Relaxed point defects in AgAu3Sc4O8 (P63/mmc)

Each is one defect in a periodic cell, named by the atoms that it adds and removes. Nearby atoms may have rearranged, and its site needn't be the most stable one. Unless it was free, the lattice is the bulk crystal's, which may come from another functional.

One O vacancy (Ag6Au18O47Sc24, charge +2), loosely relaxed in r2SCAN:
95
Lattice="9.6723 5.5843 0 0 11.1686 0 0 0 12.2548" pbc="T T T"
Sc 0.023 0.015 0.038
Sc 3.223 5.559 0.041
Sc 6.488 5.618 0.025
Sc 1.603 8.325 0.026
Sc 4.845 8.325 0.027
Sc 8.011 8.396 0.031
Sc 6.427 11.181 0.042
Sc 9.631 11.203 0.028
Sc 8.11 13.979 0.028
O 0.041 1.91 1.005
O 1.589 4.596 1.003
O 4.857 4.591 1.005
O 8.101 4.678 1.045
O 0.001 7.448 0.999
O 3.224 7.399 1.045
O 6.447 7.444 0.999
O 4.775 10.248 1.002
O 1.677 10.253 1.004
O 8.02 10.262 1.046
O 6.408 13.08 1.002
Ag 3.23 1.87 2.97
Au 4.795 4.567 3.047
Au 1.66 10.308 3.047
Au 6.368 13.044 3.048
Au 0.074 1.864 3.05
Au 1.636 4.584 3.05
Au 8.083 4.667 3.08
Au 3.221 7.416 3.08
Ag 6.442 7.423 3.092
Ag 0.008 7.469 3.092
Au 8.034 10.249 3.08
Au 4.786 10.294 3.05
O 0.019 1.843 5.087
O 1.637 4.647 5.087
O 4.81 4.643 5.082
O 8.078 4.665 5.101
O 3.224 7.425 5.101
O 8.043 10.248 5.102
O 1.606 10.267 5.082
O 4.843 10.263 5.087
O 6.429 13.013 5.085
O 3.225 1.862 5.182
O 0.001 7.447 5.164
O 6.448 7.445 5.164
Sc 0.001 0.002 6.146
Sc 1.624 2.786 6.139
Sc 4.825 2.785 6.141
Sc 0.004 5.585 6.121
Sc 3.224 5.584 6.144
Sc 6.444 5.585 6.121
Sc 1.61 8.38 6.12
Sc 4.839 8.38 6.122
Sc 8.062 8.374 6.12
Sc 3.224 11.182 6.139
Sc 6.448 11.17 6.142
Sc 8.059 13.957 6.121
O 6.451 3.725 7.068
O 3.224 9.304 7.067
O 9.67 9.309 7.067
O 1.594 0.92 7.191
O 3.225 3.745 7.192
O 1.619 6.509 7.163
O 4.83 6.507 7.162
O 8.069 6.514 7.164
O 0.005 9.317 7.162
O 6.446 9.317 7.163
O 4.855 12.089 7.193
O 8.052 12.099 7.162
Ag 6.543 3.777 9.138
Ag 3.222 9.203 9.138
Ag 9.578 9.359 9.139
Au 1.627 0.94 9.227
Au 3.219 3.701 9.228
Au 1.616 6.491 9.203
Au 4.835 6.489 9.202
Au 8.082 6.531 9.204
Au 0.025 9.319 9.202
Au 6.429 9.323 9.203
Au 4.815 12.108 9.228
Au 8.039 12.112 9.202
O 6.555 3.783 11.234
O 3.225 9.186 11.234
O 9.566 9.369 11.235
O 1.674 0.968 11.299
O 3.223 3.653 11.3
O 1.616 6.471 11.254
O 4.832 6.469 11.254
O 8.101 6.535 11.255
O 0.038 9.335 11.254
O 6.412 9.332 11.255
O 4.778 12.134 11.299
O 8.021 12.12 11.254
Sc 1.437 2.894 12.044
Sc 5.01 2.892 12.041
Sc 3.225 10.97 12.043

One O vacancy (Ag6Au18O47Sc24, charge +1, atomic moments summing to 0.6 μB), loosely relaxed in r2SCAN:
95
Lattice="9.6723 5.5843 0 0 11.1686 0 0 0 12.2548" pbc="T T T"
Sc 0.014 0.008 0.034
Sc 3.224 5.57 0.035
Sc 6.472 5.608 0.004
Sc 1.605 8.344 0.005
Sc 4.845 8.344 0.006
Sc 8.028 8.387 0.009
Sc 6.437 11.176 0.032
Sc 9.647 11.193 0.007
Sc 8.093 13.97 0.007
O 4.855 4.647 1.019
O 1.593 4.65 1.018
O 8.084 4.668 1.031
O 0.001 7.448 0.976
O 3.224 7.419 1.032
O 6.448 7.444 0.976
O 9.669 7.466 1.019
O 1.629 10.227 1.019
O 4.824 10.224 1.017
O 8.036 10.252 1.033
O 6.453 13.049 1.018
Ag 3.221 1.863 2.77
Au 0.038 1.861 3.062
Au 1.623 4.63 3.062
Au 4.814 4.617 3.061
Au 8.075 4.663 3.072
Au 3.22 7.424 3.073
Ag 6.452 7.435 3.078
Ag 0.003 7.457 3.078
Au 8.04 10.246 3.074
Au 1.633 10.278 3.061
Au 4.822 10.261 3.061
Au 6.411 13.03 3.061
O 0.008 1.838 5.097
O 3.225 1.862 5.102
O 1.636 4.659 5.097
O 4.811 4.657 5.095
O 8.078 4.664 5.103
O 3.224 7.425 5.103
O 8.042 10.249 5.103
O 1.596 10.258 5.095
O 4.852 10.256 5.096
O 6.439 13.007 5.096
O 0 7.446 5.165
O 6.448 7.445 5.165
Sc 1.632 2.781 6.101
Sc 4.816 2.781 6.102
Sc 0.003 5.582 6.123
Sc 6.445 5.581 6.124
Sc 1.613 8.381 6.123
Sc 4.836 8.381 6.122
Sc 8.065 8.376 6.123
Sc 3.224 11.192 6.1
Sc 8.056 13.96 6.122
Sc 0.002 0.002 6.153
Sc 3.224 5.581 6.153
Sc 6.445 11.17 6.151
O 0.007 3.719 7.071
O 6.441 3.719 7.071
O 3.225 9.315 7.07
O 1.61 0.929 7.18
O 3.224 3.727 7.181
O 1.619 6.512 7.163
O 4.83 6.51 7.161
O 8.067 6.512 7.163
O 0.001 9.315 7.161
O 6.448 9.315 7.161
O 4.839 12.097 7.181
O 8.054 12.097 7.161
Au 1.63 0.943 9.228
Au 3.219 3.695 9.229
Ag 6.477 3.739 9.155
Au 1.621 6.499 9.198
Au 4.829 6.498 9.196
Au 8.076 6.52 9.198
Au 0.012 9.317 9.196
Ag 3.221 9.277 9.154
Au 6.439 9.324 9.196
Ag 9.639 9.322 9.156
Au 4.81 12.111 9.228
Au 8.043 12.102 9.196
O 1.624 6.486 11.239
O 4.824 6.485 11.238
O 8.092 6.52 11.239
O 0.02 9.333 11.239
O 6.429 9.331 11.238
O 8.03 12.106 11.238
O 1.666 0.963 11.303
O 3.224 3.663 11.303
O 6.483 3.742 11.264
O 3.226 9.268 11.264
O 9.637 9.328 11.266
O 4.786 12.13 11.301
Sc 1.503 2.857 12.181
Sc 4.945 2.855 12.181
Sc 3.226 11.043 12.18

One Ag vacancy (Ag5Au18O48Sc24, charge -1), relaxed in r2SCAN:
95
Lattice="9.6723 5.5843 0 0 11.1686 0 0 0 12.2548" pbc="T T T"
Sc 0.001 0.003 0.003
Sc 3.226 5.587 0.003
Sc 6.449 11.171 -0.001
Sc 1.648 2.775 0.056
Sc 4.804 2.774 0.061
Sc 3.226 11.211 0.059
O 3.226 1.864 0.964
O 1.624 4.676 1.03
O 4.828 4.675 1.033
O 8.066 4.658 1.022
O 0.001 7.448 0.954
O 3.225 7.443 1.023
O 6.449 7.448 0.953
O 9.661 7.429 1.031
O 1.591 10.239 1.032
O 4.86 10.239 1.031
O 8.057 10.243 1.023
O 6.462 13.014 1.031
Au 1.619 4.69 3.063
Au 4.834 4.678 3.064
Au 8.06 4.654 3.063
Au 3.225 7.444 3.064
Ag 6.448 7.438 3.063
Au 9.643 7.425 3.063
Ag 0.002 7.456 3.063
Au 1.585 10.223 3.063
Au 4.868 10.227 3.064
Au 8.059 10.238 3.063
Au 6.469 13.021 3.065
O 1.623 4.675 5.096
O 4.826 4.674 5.095
O 8.065 4.657 5.104
O 3.224 7.44 5.104
O 9.66 7.427 5.096
O 1.589 10.236 5.094
O 4.859 10.237 5.096
O 8.057 10.24 5.103
O 6.461 13.013 5.096
O 3.225 1.862 5.159
O 0 7.446 5.172
O 6.449 7.446 5.172
Sc 0.001 0.001 6.126
Sc 1.648 2.772 6.065
Sc 4.801 2.772 6.067
Sc 0.006 5.578 6.133
Sc 3.225 5.584 6.127
Sc 6.443 5.578 6.132
Sc 1.616 8.384 6.132
Sc 4.833 8.384 6.133
Sc 8.069 8.376 6.132
Sc 3.224 11.21 6.065
Sc 6.449 11.169 6.125
Sc 8.052 13.96 6.134
O 1.593 0.92 7.148
O 0.013 3.716 7.087
O 3.225 3.747 7.149
O 6.436 3.716 7.088
O 3.224 9.322 7.087
O 4.857 12.087 7.149
O 1.626 6.514 7.157
O 4.824 6.513 7.156
O 8.069 6.505 7.156
O 6.455 9.321 7.155
O 8.053 12.089 7.155
O 9.668 14.905 7.155
Au 1.603 0.927 9.19
Ag 0.02 3.707 9.189
Au 3.223 3.742 9.191
Ag 6.431 3.713 9.19
Au 1.622 6.516 9.191
Au 4.829 6.512 9.191
Au 8.065 6.509 9.191
Ag 3.219 9.335 9.189
Au 6.453 9.316 9.19
Au 4.852 12.089 9.19
Au 8.055 12.095 9.191
Au 9.67 14.899 9.191
O 1.593 0.92 11.232
O 3.226 3.749 11.233
O 1.627 6.515 11.227
O 4.824 6.515 11.226
O 8.07 6.506 11.226
O 6.455 9.322 11.226
O 4.858 12.09 11.231
O 8.053 12.09 11.226
O 9.668 14.906 11.227
O 0.013 3.718 11.292
O 6.438 3.718 11.292
O 3.225 9.323 11.291
Sc 0.006 5.58 12.249
Sc 6.444 5.579 12.247
Sc 1.617 8.387 12.248
Sc 4.833 8.388 12.247
Sc 8.07 8.378 12.25
Sc 8.052 13.961 12.247

One Sc vacancy (Ag6Au18O48Sc23, charge -3), relaxed in r2SCAN:
95
Lattice="9.6723 5.5843 0 0 11.1686 0 0 0 12.2548" pbc="T T T"
Sc 0.002 5.584 -0.001
Sc 3.227 5.584 0
Sc 6.547 5.582 -0.001
Sc 4.839 8.375 -0.001
Sc 3.13 11.168 0
Sc 4.839 13.959 -0.001
Sc 8.11 14.042 0
O 1.629 4.675 1.025
O 4.814 4.654 1.026
O 0.002 7.431 0.991
O 3.238 7.423 1.026
O 6.44 7.45 0.99
O 4.864 10.237 1.026
O 8.048 10.256 1.025
O 3.237 13.035 0.992
O 6.438 13.004 1.025
O 0.003 2.07 1.117
O 1.791 10.134 1.117
O 7.881 15.715 1.119
Au 0.003 1.908 3.089
Ag 3.213 1.855 3.07
Au 1.624 4.67 3.053
Au 4.824 4.656 3.053
Au 3.232 7.431 3.053
Ag 6.46 7.439 3.068
Ag -0.001 7.459 3.07
Au 1.651 10.216 3.088
Au 4.854 10.238 3.053
Au 8.052 10.246 3.051
Au 6.441 13.012 3.052
Au 8.021 15.797 3.089
O 0.001 1.846 5.128
O 1.623 4.662 5.106
O 4.825 4.659 5.105
O 8.074 4.661 5.128
O 3.225 7.433 5.106
O 1.6 10.245 5.127
O 4.848 10.243 5.106
O 8.051 10.244 5.103
O 6.447 13.016 5.106
O 3.229 1.864 5.17
O 0.001 7.441 5.17
O 6.445 7.447 5.168
Sc 0.001 0 6.127
Sc 1.611 2.789 6.127
Sc 4.837 2.792 6.127
Sc 0 5.584 6.127
Sc 3.225 5.584 6.127
Sc 6.453 5.584 6.126
Sc 1.611 8.379 6.128
Sc 4.837 8.376 6.126
Sc 8.063 8.373 6.126
Sc 3.221 11.169 6.127
Sc 6.449 11.168 6.126
Sc 8.063 13.964 6.127
O 1.6 0.923 7.126
O 0.001 3.727 7.083
O 3.227 3.736 7.148
O 6.445 3.72 7.084
O 1.623 6.508 7.149
O 4.826 6.509 7.148
O 8.073 6.508 7.126
O 0.001 9.322 7.126
O 3.229 9.305 7.085
O 6.449 9.319 7.147
O 4.849 12.093 7.149
O 8.05 12.091 7.148
Au 1.654 0.955 9.165
Ag 0.002 3.709 9.183
Au 3.233 3.741 9.201
Au 1.622 6.504 9.201
Au 4.821 6.513 9.201
Au 8.024 6.535 9.166
Au -0.001 9.259 9.165
Ag 3.216 9.313 9.184
Au 6.444 9.32 9.2
Au 4.852 12.096 9.201
Au 8.05 12.082 9.201
Ag 6.46 14.897 9.184
O 7.886 6.615 11.137
O 0.001 9.097 11.136
O 1.796 12.203 11.137
O 3.239 3.746 11.229
O 1.628 6.494 11.228
O 4.813 6.512 11.228
O 6.439 9.328 11.227
O 4.863 12.096 11.227
O 8.047 12.075 11.228
O 0.003 3.734 11.262
O 3.236 9.3 11.263
O 6.439 14.883 11.262
Sc 1.567 2.708 12.254
Sc 8.111 8.291 12.253
Sc 1.566 8.459 12.253
Sc 6.45 11.167 12.253

One Au vacancy (Ag6Au17O48Sc24, charge -1), loosely relaxed in r2SCAN:
95
Lattice="9.6723 5.5843 0 0 11.1686 0 0 0 12.2548" pbc="T T T"
Sc 1.566 2.767 0.049
Sc 6.446 5.585 0.004
Sc 8.105 8.352 0.048
Sc 3.224 11.17 0.004
Sc 9.67 11.172 0.004
Sc 0 0.053 0.052
O 1.619 4.67 1.033
O 4.817 4.656 1.026
O 8.061 4.658 1.033
O 3.222 7.434 1.022
O 6.441 7.442 0.973
O 9.671 7.436 0.97
O 0 7.457 0.963
O 1.61 10.24 1.034
O 4.856 10.241 1.024
O 8.053 10.255 1.034
O 3.231 13.026 0.974
O 6.448 13.019 1.022
Au 1.616 4.673 3.063
Au 4.822 4.658 3.064
Au 8.07 4.674 3.063
Au 3.215 7.439 3.063
Ag 6.358 7.437 3.062
Ag 0.001 7.465 3.063
Au 4.851 10.242 3.062
Au 1.6 10.25 3.063
Au 8.062 10.257 3.063
Ag 3.314 13.028 3.063
Au 6.457 13.029 3.063
O 1.618 4.669 5.092
O 4.816 4.655 5.101
O 8.061 4.656 5.093
O 3.221 7.432 5.104
O 1.607 10.239 5.093
O 4.854 10.24 5.101
O 8.053 10.253 5.093
O 6.446 13.018 5.104
O 6.441 7.441 5.151
O 9.671 7.432 5.151
O -0.001 7.455 5.163
O 3.23 13.024 5.152
Sc 1.562 2.764 6.072
Sc 4.822 2.79 6.136
Sc 3.214 5.574 6.135
Sc 6.447 5.585 6.121
Sc 9.671 5.639 6.077
Sc 8.108 8.348 6.075
Sc 1.607 8.389 6.135
Sc 4.847 8.374 6.132
Sc 3.223 11.168 6.122
Sc 6.456 11.159 6.132
Sc 9.671 11.17 6.124
Sc 8.063 13.973 6.132
O 6.44 3.722 7.09
O -0.001 3.752 7.097
O 3.231 9.306 7.089
O 6.458 9.312 7.15
O 3.213 3.728 7.152
O 1.62 6.515 7.155
O 4.821 6.504 7.152
O 8.043 6.493 7.158
O 1.627 12.077 7.156
O 4.849 12.088 7.153
O 8.05 12.1 7.152
O 9.671 14.915 7.151
Ag 0.001 3.742 9.19
Au 3.217 3.728 9.191
Ag 6.448 3.728 9.19
Au 1.619 6.516 9.191
Au 4.826 6.505 9.19
Au 8.043 6.496 9.192
Ag 3.223 9.314 9.189
Au 6.456 9.313 9.189
Au 1.625 12.079 9.191
Au 4.845 12.089 9.191
Au 8.053 12.1 9.19
Au 9.67 14.904 9.19
O 3.215 3.73 11.23
O 1.62 6.516 11.228
O 4.821 6.505 11.228
O 8.045 6.495 11.226
O 6.456 9.314 11.227
O 1.627 12.078 11.225
O 4.85 12.09 11.228
O 8.05 12.101 11.227
O 9.671 14.915 11.228
O 6.441 3.723 11.29
O 0.001 3.754 11.283
O 3.231 9.307 11.29
Sc 4.825 2.79 12.247
Sc 3.216 5.577 12.249
Sc 1.606 8.391 12.245
Sc 4.848 8.375 12.247
Sc 6.457 11.16 12.247
Sc 8.064 13.974 12.247

One interstitial O atom (Ag6Au18O49Sc24, charge -2), loosely relaxed in r2SCAN:
97
Lattice="9.6723 5.5843 0 0 11.1686 0 0 0 12.2548" pbc="T T T"
Sc 1.62 2.658 0.314
Sc 3.111 11.242 0.316
Sc 0.127 0.072 0.352
O 0.006 7.385 0.894
O 6.4 7.484 0.895
O 3.596 2.082 0.976
O 4.891 4.681 0.961
O 3.225 7.384 0.971
O 8.005 10.273 0.974
O 6.495 13.066 0.958
O 1.628 4.659 1.064
O 8.068 4.658 1.071
O 9.282 7.637 1.112
O 1.578 9.801 1.11
O 4.849 10.25 1.063
O 1.64 12.113 1.489
Au 4.862 4.67 2.999
Au 3.239 7.398 3.011
Ag 6.422 7.468 3.004
Au 8.028 10.273 3.014
Au 6.47 13.044 2.997
Ag 9.669 12.994 3.003
Ag 3.36 1.947 3.067
Au 1.62 4.652 3.084
Au 9.451 7.529 3.129
Au 1.573 10.003 3.126
Au 4.84 10.245 3.082
Au 8.074 15.825 3.094
O 1.609 4.641 5.115
O 4.824 4.663 5.056
O 8.089 4.671 5.129
O 3.228 7.43 5.072
O 6.436 7.445 5.135
O 4.825 10.243 5.114
O 8.049 10.248 5.074
O 6.448 13.015 5.056
O 9.664 13.018 5.135
O 0.002 1.827 5.155
O 3.197 1.847 5.17
O 1.582 10.257 5.152
Sc 4.829 2.788 6.072
Sc 3.224 5.582 6.09
Sc 6.442 5.587 6.095
Sc 1.606 8.374 6.089
Sc 4.828 8.368 6.119
Sc 8.056 8.373 6.092
Sc 6.444 11.172 6.091
Sc 9.662 11.166 6.12
Sc 8.058 13.953 6.094
Sc 1.605 2.783 6.159
Sc 9.669 5.583 6.209
Sc 3.213 11.168 6.154
O 6.434 3.716 7.045
O 3.239 3.739 7.128
O 1.624 6.508 7.115
O 4.82 6.498 7.123
O 3.219 9.288 7.096
O 6.448 9.321 7.113
O 9.653 9.313 7.1
O 4.855 12.104 7.129
O 8.037 12.094 7.123
O 8.036 6.518 7.165
O 1.609 12.096 7.199
O 9.663 14.868 7.162
Ag 6.514 3.765 9.134
Au 1.624 6.467 9.148
Au 6.413 9.342 9.147
Ag 0.066 3.68 9.213
Au 3.208 3.723 9.176
Au 4.823 6.509 9.163
Au 8.091 6.502 9.215
Au 0.003 9.341 9.212
Ag 3.22 9.387 9.21
Au 4.827 12.086 9.177
Au 8.048 12.092 9.163
Au 1.606 0.927 9.263
O 3.179 3.725 11.198
O 6.569 3.795 11.21
O 1.631 6.398 11.168
O 4.822 6.51 11.186
O 8.14 6.487 11.237
O 0.011 9.391 11.234
O 6.357 9.383 11.168
O 4.813 12.063 11.199
O 8.049 12.09 11.186
O 1.604 0.925 11.277
O 0.059 3.682 11.3
O 3.216 9.379 11.298
Sc 4.894 2.828 11.994
Sc 1.61 8.32 12.055
Sc 8.011 8.406 12.06
Sc 6.5 5.625 12.236
Sc 4.785 8.4 12.229
Sc 9.666 11.113 12.231
Sc 6.41 11.211 12.248
Sc 8.119 13.986 12.235
Sc 3.24 5.531 12.252

One interstitial O atom (Ag6Au18O49Sc24, charge -1, atomic moments summing to 0.9 μB), loosely relaxed in r2SCAN:
97
Lattice="9.6723 5.5843 0 0 11.1686 0 0 0 12.2548" pbc="T T T"
Sc 0.05 0.037 0.23
Sc 1.611 2.711 0.259
Sc 3.142 11.216 0.267
O 0.002 7.406 0.903
O 6.406 7.475 0.897
O 8.048 4.649 1.045
O 4.871 4.664 0.956
O 3.213 7.407 0.978
O 8.015 10.251 0.974
O 6.479 13.059 0.951
O 3.56 13.192 0.952
O 1.625 4.668 1.057
O 9.352 7.526 1.071
O 1.541 9.954 1.08
O 4.849 10.249 1.056
O 1.817 1.152 1.73
Au 4.852 4.68 3
Au 3.228 7.417 3.02
Ag 6.417 7.463 3.009
Au 8.038 10.255 3.016
Au 6.482 13.038 2.998
Ag 9.665 12.995 3.013
Au 1.618 4.658 3.081
Au 9.464 7.461 3.107
Au 1.543 10.054 3.117
Au 4.838 10.245 3.08
Ag 3.498 13.176 3.08
Au 8.061 15.821 3.076
O 0.002 1.826 5.14
O 1.613 4.629 5.11
O 4.82 4.653 5.051
O 0 7.43 5.136
O 3.224 7.43 5.072
O 6.437 7.446 5.132
O 1.589 10.248 5.148
O 4.818 10.242 5.111
O 8.052 10.237 5.068
O 6.446 13.011 5.052
O 8.093 15.834 5.113
O 3.206 13.013 5.176
Sc 3.223 5.576 6.091
Sc 6.443 5.582 6.082
Sc 1.61 8.369 6.108
Sc 4.828 8.367 6.117
Sc 8.058 8.369 6.101
Sc 6.446 11.165 6.086
Sc 9.665 11.158 6.115
Sc 8.059 13.949 6.086
Sc 4.832 13.952 6.093
Sc 1.607 2.776 6.157
Sc 3.213 11.165 6.163
Sc 9.67 16.747 6.194
O 6.441 14.884 7.041
O 3.239 3.736 7.137
O 1.624 6.498 7.12
O 4.823 6.492 7.118
O 3.223 9.285 7.108
O 6.448 9.318 7.114
O 9.656 9.307 7.103
O 4.862 12.096 7.137
O 8.04 12.088 7.117
O 8.036 6.51 7.154
O 1.602 12.09 7.22
O 9.66 14.867 7.157
Ag 6.494 3.751 9.127
Au 6.419 9.331 9.148
Ag 0.055 3.689 9.217
Au 3.203 3.723 9.181
Au 1.618 6.481 9.153
Au 4.815 6.507 9.156
Au 8.074 6.502 9.194
Ag 3.219 9.373 9.222
Au 4.828 12.08 9.178
Au 8.044 12.086 9.156
Au 9.668 14.917 9.2
Au 1.601 0.925 9.285
O 3.166 3.721 11.21
O 6.542 3.78 11.206
O 1.623 6.437 11.179
O 4.812 6.514 11.186
O 8.123 6.475 11.22
O 0 9.393 11.227
O 6.373 9.365 11.173
O 4.806 12.054 11.203
O 8.048 12.084 11.185
O 1.599 0.926 11.332
O 0.06 3.679 11.316
O 3.208 9.391 11.319
Sc 4.897 2.829 11.999
Sc 1.602 8.341 12.112
Sc 8.013 8.395 12.092
Sc 3.232 5.551 12.241
Sc 6.473 5.619 12.227
Sc 4.792 8.396 12.225
Sc 9.663 11.13 12.228
Sc 6.418 11.199 12.239
Sc 8.101 13.972 12.223

One interstitial Ag atom (Ag7Au18O48Sc24, charge +1), loosely relaxed in r2SCAN:
97
Lattice="9.6723 5.5843 0 0 11.1686 0 0 0 12.2548" pbc="T T T"
O 0.023 7.444 0.944
O 6.458 7.465 0.944
O 1.646 4.651 1.029
O 4.858 4.706 1.021
O 3.23 7.442 1.016
O 9.629 7.45 1.012
O 1.597 10.193 1.011
O 8.062 10.243 1.012
O 4.852 10.266 1.027
O 3.235 13.032 0.963
O 6.505 13.02 1.018
O 8.081 15.832 1.016
Ag 4.258 2.464 2.85
Ag 0.052 7.37 3.043
Ag 6.409 7.534 3.042
Au 9.331 7.545 3.033
Au 1.534 9.897 3.03
Au 1.662 4.622 3.059
Au 8.075 4.663 3.051
Au 4.938 4.967 3.056
Au 3.228 7.433 3.052
Au 8.053 10.245 3.05
Au 4.828 10.288 3.058
Au 6.765 12.961 3.054
Ag 2.13 12.395 3.333
O 3.261 1.883 5.132
O 1.658 4.656 5.09
O 4.865 4.729 5.083
O 8.085 4.669 5.086
O 0.029 7.449 5.145
O 3.237 7.44 5.088
O 6.466 7.47 5.145
O 9.635 7.467 5.072
O 1.613 10.195 5.069
O 4.859 10.277 5.088
O 8.063 10.253 5.088
O 6.524 13.018 5.082
Sc 0.01 0.006 6.089
Sc 1.635 2.813 6.147
Sc 4.872 2.813 6.081
Sc 0.02 5.592 6.098
Sc 3.25 5.602 6.142
Sc 6.474 5.611 6.139
Sc 1.63 8.378 6.148
Sc 4.853 8.392 6.097
Sc 8.069 8.394 6.148
Sc 3.254 11.178 6.148
Sc 6.476 11.182 6.139
Sc 8.095 13.97 6.135
O 1.61 0.929 7.122
O 0.027 3.738 7.08
O 3.265 3.737 7.133
O 6.464 3.733 7.062
O 1.639 6.506 7.144
O 4.848 6.538 7.149
O 8.103 6.517 7.141
O 0.022 9.343 7.14
O 3.25 9.323 7.078
O 6.452 9.337 7.144
O 4.869 12.128 7.133
O 8.085 12.098 7.148
Ag 0.025 3.739 9.175
Au 3.25 3.739 9.174
Ag 6.464 3.732 9.161
Au 1.637 6.504 9.178
Au 4.846 6.524 9.183
Au 8.082 6.517 9.174
Au 0.013 9.326 9.173
Ag 3.25 9.321 9.173
Au 6.451 9.335 9.178
Au 1.615 12.099 9.177
Au 4.864 12.112 9.174
Au 8.074 12.101 9.182
O 3.239 3.74 11.217
O 1.639 6.494 11.211
O 4.836 6.524 11.219
O 8.085 6.508 11.205
O 0.008 9.328 11.206
O 6.445 9.337 11.213
O 1.607 12.094 11.229
O 4.86 12.1 11.215
O 8.071 12.092 11.217
O 0.024 3.729 11.273
O 6.463 3.731 11.266
O 3.243 9.32 11.27
Sc 0.017 5.582 12.246
Sc 3.238 5.594 12.242
Sc 6.467 5.599 12.23
Sc 1.624 8.371 12.193
Sc 4.842 8.389 12.245
Sc 8.064 8.386 12.195
Sc 0.002 11.168 12.245
Sc 3.233 11.171 12.247
Sc 6.465 11.175 12.24
Sc 4.855 13.969 12.177
Sc 8.083 13.966 12.23
Sc 1.621 2.795 12.25

One interstitial Sc atom (Ag6Au18O48Sc25, charge +3), loosely relaxed in r2SCAN:
97
Lattice="9.6723 5.5843 0 0 11.1686 0 0 0 12.2548" pbc="T T T"
Sc 4.887 2.824 0.005
Sc 0.002 5.6 0.04
Sc 3.241 5.602 0.015
Sc 6.45 5.601 0.042
Sc 1.622 8.35 0.035
Sc 4.848 8.375 0.043
Sc 8.038 8.402 0.027
Sc 6.47 11.18 0.018
Sc 8.073 13.958 0.042
O 0.152 1.796 1.044
O 3.105 1.796 0.992
O 1.641 4.577 0.982
O 8.153 4.71 0.997
O 0.019 7.449 1.024
O 6.46 7.465 1.02
O 4.784 10.304 0.983
O 4.84 4.672 1.057
O 3.227 7.431 1.067
O 8.049 10.251 1.064
O 1.628 10.404 1.05
O 6.465 13.029 1.056
Sc 1.699 0.991 2.136
Au 1.641 4.575 3.026
Au 8.118 4.688 3.04
Au 4.78 10.299 3.027
Ag 3.896 2.248 3.118
Au 4.885 4.797 3.085
Au 3.22 7.375 3.102
Ag 6.354 7.454 3.112
Au 9.274 7.674 3.136
Au 1.6 9.797 3.133
Au 8.001 10.281 3.098
Ag 9.634 12.95 3.112
Au 6.597 13.017 3.086
O 1.611 4.646 5.061
O 8.051 4.647 5.077
O 4.819 4.67 5.101
O 3.192 7.415 5.123
O 9.593 7.438 5.127
O 1.567 10.164 5.123
O 4.831 10.238 5.061
O 8.02 10.226 5.12
O 3.189 13.007 5.092
O 6.455 13.006 5.103
O 6.436 7.446 5.188
O 9.667 13.018 5.186
Sc 1.591 2.786 6.096
Sc 3.206 5.572 6.149
Sc 6.429 5.574 6.149
Sc 4.817 8.366 6.134
Sc 3.211 11.149 6.094
Sc 6.43 11.158 6.148
Sc 9.655 11.155 6.133
Sc 8.042 13.949 6.149
Sc 4.821 13.951 6.146
Sc 9.635 16.729 6.126
Sc 1.591 8.345 6.229
Sc 8.025 8.371 6.225
O 0.003 3.717 7.087
O 3.201 3.705 7.131
O 6.422 3.707 7.103
O 3.222 9.31 7.089
O 1.586 12.08 7.09
O 4.809 12.085 7.132
O 1.604 6.464 7.19
O 4.806 6.5 7.174
O 8.053 6.477 7.173
O 6.404 9.325 7.188
O 8.034 12.078 7.174
O 9.637 14.901 7.173
Au 1.597 12.089 9.11
Au 3.244 3.734 9.158
Ag 6.448 3.724 9.214
Au 1.615 6.494 9.226
Au 4.828 6.508 9.215
Au 8.038 6.52 9.191
Ag 3.233 9.227 9.17
Au 6.43 9.324 9.225
Ag 9.604 9.363 9.166
Au 4.854 12.113 9.159
Au 8.047 12.098 9.214
Au 9.668 14.872 9.193
O 1.609 0.93 11.15
O 3.307 3.756 11.204
O 8.028 6.567 11.229
O 0.03 9.256 11.232
O 4.904 12.157 11.204
O 6.462 3.733 11.336
O 1.625 6.523 11.274
O 4.842 6.523 11.264
O 3.215 9.246 11.274
O 6.457 9.321 11.274
O 9.613 9.334 11.27
O 8.068 12.105 11.263
Sc 1.621 2.882 11.947
Sc 3.304 11.136 11.95
Sc 9.616 5.554 11.984
